Relaxed structures from a DFT study of these cases:
- cleavage on the (111) plane of TaC (Fm-3m)
- the (111) surface of TaC (Fm-3m)

They can include metastable forms, forms that only their symmetry keeps from distorting, and reference structures, such as a clean host or a free molecule. Many lattices were held, and may come from another functional. Learned potentials proposed many of the starting structures, and made any amorphous part.

A slab (6 C and 6 Ta atoms), relaxed in r2SCAN with the first 4 atoms held:
12
Lattice="3.1549 0 0 1.5775 2.7322 0 0 0 26.7" pbc="T T F"
Ta 3.155 0 11.402
C 3.155 1.822 12.69
Ta 1.577 0.911 13.978
C 3.155 0 15.266
Ta 1.577 0.911 6.347
C 3.155 0 7.471
Ta 3.155 1.822 8.785
C 1.577 0.911 10.103
Ta 3.155 1.822 16.613
C 1.577 0.911 17.772
Ta 3.155 0 19.283
C 3.155 1.822 20.226

A slab (24 C and 24 Ta atoms), relaxed in r2SCAN with the first 16 atoms held:
48
Lattice="6.3098 0 0 3.1549 5.4645 0 0 0 26.7" pbc="T T F"
Ta 0 0 11.402
Ta 3.155 0 11.402
Ta 1.577 2.732 11.402
Ta 4.732 2.732 11.402
C 3.155 1.821 12.69
C 6.31 1.821 12.69
C 4.732 4.554 12.69
C 7.887 4.554 12.69
Ta 1.577 0.911 13.978
Ta 4.732 0.911 13.978
Ta 3.155 3.643 13.978
Ta 6.31 3.643 13.978
C 0 0 15.266
C 3.155 0 15.266
C 1.577 2.732 15.266
C 4.732 2.732 15.266
Ta 1.577 0.911 6.346
Ta 4.732 0.911 6.346
Ta 3.155 3.643 6.346
Ta 6.31 3.643 6.346
C 0 0 7.474
C 3.155 0 7.474
C 1.577 2.732 7.474
C 4.732 2.732 7.474
Ta 3.155 1.821 8.786
Ta 6.31 1.821 8.786
Ta 4.732 4.554 8.786
Ta 7.887 4.554 8.786
C 1.577 0.911 10.103
C 4.732 0.911 10.103
C 3.155 3.643 10.103
C 6.31 3.643 10.103
Ta 3.155 1.821 16.611
Ta 6.31 1.821 16.611
Ta 4.732 4.554 16.611
Ta 7.887 4.554 16.611
C 1.577 0.911 17.773
C 4.732 0.911 17.773
C 3.155 3.643 17.773
C 6.31 3.643 17.773
Ta 0 0 19.281
Ta 3.155 0 19.281
Ta 1.577 2.732 19.281
Ta 4.732 2.732 19.281
C 3.155 1.821 20.228
C 6.31 1.821 20.228
C 4.732 4.554 20.228
C 7.887 4.554 20.228

A slab (24 C and 24 Ta atoms), relaxed in r2SCAN with the first 16 atoms held:
48
Lattice="6.3098 0 0 3.1549 5.4645 0 0 0 29.2" pbc="T T F"
C 3.155 1.822 12.69
C 6.31 1.822 12.69
C 4.732 4.554 12.69
C 7.887 4.554 12.69
Ta 1.577 0.911 13.978
Ta 4.732 0.911 13.978
Ta 3.155 3.643 13.978
Ta 6.31 3.643 13.978
C 0 0 15.266
C 3.155 0 15.266
C 1.577 2.733 15.266
C 4.732 2.733 15.266
Ta 3.155 1.822 16.554
Ta 6.31 1.822 16.554
Ta 4.732 4.554 16.554
Ta 7.887 4.554 16.554
Ta 1.577 0.911 6.615
C 0.077 0.045 7.567
C 3.078 0.045 7.567
C 1.577 2.644 7.567
Ta 7.887 4.554 8.688
Ta 3.157 1.823 8.917
Ta 6.307 1.823 8.917
Ta 4.732 4.551 8.917
C 1.577 0.911 10.111
C 4.732 0.892 10.097
C 3.138 3.653 10.097
C 6.326 3.653 10.097
Ta 4.732 2.733 11.427
Ta 7.887 2.762 11.376
Ta 6.335 5.45 11.376
Ta 9.439 5.45 11.376
C 1.577 0.911 17.847
C 4.732 0.891 17.841
C 3.138 3.653 17.841
C 6.327 3.653 17.841
Ta 4.732 2.733 18.985
Ta 7.887 2.74 19.182
Ta 6.316 5.461 19.182
Ta 9.458 5.461 19.182
C 3.19 1.842 20.434
C 6.274 1.842 20.434
C 4.732 4.513 20.434
C 7.887 4.554 20.484
Ta 4.732 1.027 21.563
Ta 3.255 3.585 21.563
Ta 6.209 3.585 21.563
C 4.732 2.733 22.742

A slab (12 C and 12 Ta atoms), relaxed in r2SCAN with the first 8 atoms held:
24
Lattice="3.1549 0 0 0 5.4645 0 0 0 26.7" pbc="T T F"
Ta 0 0 11.402
Ta 1.577 2.732 11.402
C 0 1.821 12.69
C 1.577 4.554 12.69
Ta 1.577 0.911 13.978
Ta 0 3.643 13.978
C 0 0 15.266
C 1.577 2.732 15.266
Ta 1.577 0.904 6.349
Ta 0 3.636 6.349
C 1.577 2.728 7.477
C 0 5.461 7.477
Ta 0 1.821 8.788
Ta 1.577 4.553 8.788
C 1.577 0.908 10.103
C 0 3.641 10.103
Ta 0 1.822 16.611
Ta 1.577 4.554 16.611
C 1.577 0.911 17.771
C 0 3.643 17.771
Ta 0 0.002 19.279
Ta 1.577 2.734 19.279
C 0 1.822 20.224
C 1.577 4.555 20.224

A slab (12 C and 12 Ta atoms), relaxed in r2SCAN with the first 8 atoms held:
24
Lattice="3.1549 0 0 0 5.4645 0 0 0 26.7" pbc="T T F"
Ta 3.154 0 11.402
Ta 1.576 2.732 11.402
C 3.154 1.821 12.69
C 1.576 4.554 12.69
Ta 1.576 0.911 13.978
Ta 3.154 3.643 13.978
C 3.154 0 15.266
C 1.576 2.732 15.266
Ta 1.576 0.909 6.337
Ta 3.154 3.64 6.338
C 1.576 2.73 7.474
C 3.154 5.463 7.473
Ta 3.154 1.821 8.779
Ta 1.576 4.555 8.778
C 1.576 0.91 10.095
C 3.154 3.642 10.097
Ta 3.154 1.873 16.601
Ta 1.576 4.545 16.585
C 1.576 0.954 17.792
C 3.154 3.594 17.933
Ta 3.154 5.462 18.949
Ta 1.576 2.737 19.215
C 1.576 4.826 20.44
C 1.576 0.69 20.461
